Relaxed structures: Pmmn Cu3Ge(100) on P63mc BeO(10-10)

1 cell of Cu3Ge(100) on 2 of BeO(10-10), with [001] along [0001]; the film is strained by +3.0% and −3.4% in the plane and +0.3% along its normal. The learned potential PET-MAD placed the film on the substrate, for up to three pairs of terminations. DFT then relaxed up to 6 Å on each side of the interface, with the rest of the substrate held and the rest of the film rigid, and the same atoms of each slab alone.

The interface (28 Be, 18 Cu, 6 Ge and 28 O atoms), relaxed in r2SCAN+rVV10:
80
Lattice="0 4.3662 0 -5.3774 0 0 0 0 40.32" pbc="T T F"
O -2.69 2.743 6.507
O -0.001 2.743 6.507
Be -2.69 4.226 6.73
Be -0.002 4.226 6.73
Be -4.034 2.197 7.141
Be -1.345 2.197 7.141
O -4.035 0.538 7.207
O -1.346 0.538 7.207
O -4.034 2.722 8.8
O -1.345 2.722 8.8
Be -4.033 4.351 8.831
Be -1.344 4.351 8.831
O -2.689 0.537 9.558
O 0 0.537 9.558
Be -2.689 2.193 9.551
Be -0.001 2.193 9.551
Be -2.689 0 11.113
Be 0 0 11.113
O -2.689 2.716 11.113
O 0 2.716 11.113
O -4.033 0.533 11.889
O -1.344 0.533 11.889
Be -4.033 2.183 11.889
Be -1.344 2.183 11.889
Be -4.033 0 13.441
Be -1.344 0 13.441
O -4.033 2.716 13.441
O -1.344 2.716 13.441
O -2.689 0.533 14.217
O 0 0.533 14.217
Be -2.689 2.183 14.217
Be 0 2.183 14.217
Be -2.689 0 15.77
Be 0 0 15.77
O -2.689 2.716 15.77
O 0 2.716 15.77
O -4.033 0.533 16.546
O -1.344 0.533 16.546
Be -4.033 2.183 16.546
Be -1.344 2.183 16.546
Be -4.032 0.006 18.105
Be -1.345 0.006 18.105
O -4.031 2.717 18.101
O -1.346 2.717 18.101
O -2.688 0.537 18.867
O 0 0.536 18.862
Be -2.688 2.176 18.86
Be 0 2.176 18.853
O 0 2.728 20.428
Be -2.688 0.015 20.476
Be 0 0.014 20.465
O -2.688 2.729 20.458
O -4.034 0.567 21.145
O -1.343 0.567 21.145
Be -4.038 2.119 21.09
Be -1.338 2.119 21.09
Cu -4.019 0.533 23.316
Cu -1.357 0.533 23.316
Ge -5.376 2.685 23.509
Cu -2.688 2.693 23.574
Cu -5.376 4.232 25.452
Ge -2.688 4.316 25.46
Cu -4.069 2.043 25.597
Cu -1.306 2.043 25.597
Cu -4.038 0.512 27.609
Cu -1.337 0.512 27.609
Cu -2.687 2.7 27.643
Ge -5.376 2.685 27.678
Cu -4.036 1.999 29.742
Cu -1.338 1.999 29.743
Ge -2.687 4.229 29.712
Cu -0.001 4.17 29.752
Cu -3.998 0.509 31.798
Cu -1.377 0.506 31.798
Ge 0 2.638 31.839
Cu -2.688 2.732 31.784
Cu -5.376 4.221 33.849
Cu -3.999 2.041 33.86
Cu -1.377 2.039 33.861
Ge -2.688 4.244 34.002

The strained slab of Pmmn Cu3Ge(100) alone (18 Cu and 6 Ge atoms), relaxed in r2SCAN+rVV10:
24
Lattice="0 4.3662 0 -5.3774 0 0 0 0 24" pbc="T T F"
Ge -5.374 2.686 6.621
Cu -4.049 0.528 6.758
Cu -1.322 0.528 6.758
Cu -2.685 2.7 6.773
Cu -5.374 4.227 8.837
Ge -2.685 4.29 8.791
Cu -4.066 2.067 8.851
Cu -1.304 2.067 8.851
Cu -4.029 0.562 10.927
Cu -1.342 0.563 10.927
Cu -2.685 2.746 10.924
Ge -5.374 2.706 10.959
Cu -4.034 2.05 13.04
Cu -1.336 2.05 13.04
Ge -2.685 4.28 13.009
Cu -5.376 4.222 13.05
Cu -3.996 0.56 15.095
Cu -1.375 0.557 15.096
Ge -5.375 2.689 15.136
Cu -2.686 2.783 15.082
Cu -5.374 4.272 17.147
Cu -3.997 2.092 17.157
Cu -1.375 2.091 17.159
Ge -2.686 4.295 17.3
